Relaxed structures from a DFT study of the aqueous cleavage of the Ge-Sn bond of GeF3-SnH3 (a cluster model of GeSn) by HF; 3 further explicit waters

They can include metastable forms and fragments. Learned potentials proposed many of the starting structures.

The reactants' complex (4 F, 1 Ge, 10 H, 3 O and 1 Sn atoms, singlet), relaxed in B3LYP-D4 in a continuum of water:
19
pbc="F F F"
F -0.629 2.267 2.778
Ge -0.467 1.254 1.324
F 1.312 1.04 1.357
F -0.913 -0.313 2.065
Sn -1.596 2.13 -0.95
F -1.713 -1.197 -1.271
O 0.837 -2.483 1.603
O 2.178 0.39 -1.277
O 0.61 -1.846 -1.044
H -1.494 3.808 -0.688
H -0.558 1.53 -2.146
H -3.162 1.489 -0.873
H -0.735 -1.459 -1.176
H 0.197 -1.828 1.938
H 0.457 -3.346 1.831
H 2.055 0.729 -0.371
H 1.688 1.016 -1.834
H 0.74 -2.128 -0.102
H 1.193 -1.054 -1.164

The products' complex (4 F, 1 Ge, 10 H, 3 O and 1 Sn atoms, singlet), relaxed in B3LYP-D4 in a continuum of water:
19
pbc="F F F"
F 0.266 0.328 1.99
Ge 1.557 0.705 0.791
F 1.843 2.336 1.472
F 2.675 0.959 -0.591
Sn -2.698 -1.039 1.051
F 2.824 -0.111 1.768
O 0.143 1.375 -0.381
O 1.17 -1.116 -0.051
O 0.183 0.636 -2.829
H -2.67 -1.044 2.758
H -4.175 -1.679 0.47
H -2.509 0.561 0.463
H 0.267 -1.457 0.127
H 0.176 1.077 -1.365
H -1.415 -2.009 0.449
H -0.761 1.206 -0.051
H 1.788 -1.811 0.241
H 0.684 -0.191 -2.921
H 0.652 1.275 -3.39

An intermediate (4 F, 1 Ge, 10 H, 3 O and 1 Sn atoms, singlet), relaxed in B3LYP-D4 in a continuum of water:
19
pbc="F F F"
F -2.505 0.044 -0.776
Ge -1.267 -1.062 -1.503
F -2.488 -2.461 -1.332
F -1.571 -1.049 -3.267
Sn 0.702 -2.159 -0.141
F -0.231 0.587 -1.839
O 0.398 1.895 0.21
O 2.571 0.987 1.255
O -1.655 1.208 1.577
H 2.154 -1.451 -0.69
H 0.638 -3.835 -0.446
H 0.384 -1.785 1.491
H 3.321 1.59 1.122
H 0.203 1.386 -0.65
H -0.388 1.675 0.836
H 1.262 1.529 0.617
H 2.83 0.161 0.814
H -2.15 0.796 0.838
H -2.208 1.944 1.883

An intermediate (4 F, 1 Ge, 10 H, 3 O and 1 Sn atoms, singlet), relaxed in B3LYP-D4 in a continuum of water:
19
pbc="F F F"
F -0.306 0.9 1.125
Ge 0.06 -0.855 1.053
F -0.778 -1.36 -0.451
F -1.344 -1.304 2.108
Sn 2.259 -1.996 2.03
F 0.453 1.246 -2.744
O -1.777 0.593 -2.165
O 1.66 -0.066 -0.668
O -2.362 2.291 -0.164
H 1.772 -2.553 3.561
H 2.592 -3.215 0.896
H 3.378 -0.718 2.054
H -0.531 0.988 -2.521
H -2.097 1.248 -1.484
H -1.609 -0.22 -1.648
H 2.307 0.541 -0.275
H 1.258 0.434 -1.414
H -3.222 2.163 0.265
H -1.713 1.882 0.442

An intermediate (4 F, 1 Ge, 10 H, 3 O and 1 Sn atoms, singlet), relaxed in B3LYP-D4 in a continuum of water:
19
pbc="F F F"
F -2.254 -0.935 -1.754
Ge -1.31 -0.541 -0.216
F -2.462 -1.559 0.804
F -0.52 0.937 -1.199
Sn 0.71 -2.208 -0.454
F -0.771 0.351 1.378
O 1.826 0.743 1.626
O 1.854 1.567 -0.695
O -2.864 0.895 -0.031
H 0.115 -3.761 -0.874
H 1.566 -2.32 1.028
H 1.783 -1.668 -1.677
H 1.928 1.228 0.332
H 2.261 -0.125 1.68
H -2.811 1.565 -0.736
H 1.968 2.535 -0.715
H 0.854 0.549 1.669
H -2.768 1.389 0.802
H 0.893 1.359 -0.967

An intermediate (4 F, 1 Ge, 10 H, 3 O and 1 Sn atoms, singlet), relaxed in B3LYP-D4 in a continuum of water:
19
pbc="F F F"
F 1.783 -2.254 0.11
Ge 0.15 -2.44 -0.529
F 0.789 -3.095 -2.081
F -0.66 -3.964 -0.175
Sn 1.536 2.933 -0.574
F -0.503 -1.794 1.078
O -1.761 0.965 -0.336
O 0.365 0.404 2.01
O -0.699 -1.087 -1.34
H 1.352 3.685 1.052
H -0.292 2.801 -0.686
H 1.578 1.27 0.212
H 0.893 0.857 1.218
H -2.568 1.181 -0.841
H -1.331 0.114 -0.754
H -1.101 1.75 -0.459
H 0.019 -0.485 1.672
H -0.558 -1.067 -2.302
H 1.006 0.225 2.726

An intermediate (4 F, 1 Ge, 10 H, 3 O and 1 Sn atoms, singlet), relaxed in B3LYP-D4 in a continuum of water:
19
pbc="F F F"
F 0.854 -1.833 -0.387
Ge 1.182 -0.916 -1.872
F 2.002 -2.315 -2.607
F 2.646 0.048 -1.916
Sn 1.802 1.073 2.461
F -0.059 -0.914 -3.113
O 0.304 0.638 -1.147
O -1.057 -1.084 1.352
O -2.239 0.347 -0.454
H 1.268 2.656 3.139
H 1.254 1.649 0.811
H 0.103 0.431 2.77
H -2.7 1.154 -0.171
H 0.716 1.04 -0.305
H -0.684 0.561 -0.976
H -0.575 -0.415 1.977
H -0.343 -1.472 0.786
H -2.845 -0.113 -1.06
H -1.63 -0.534 0.713
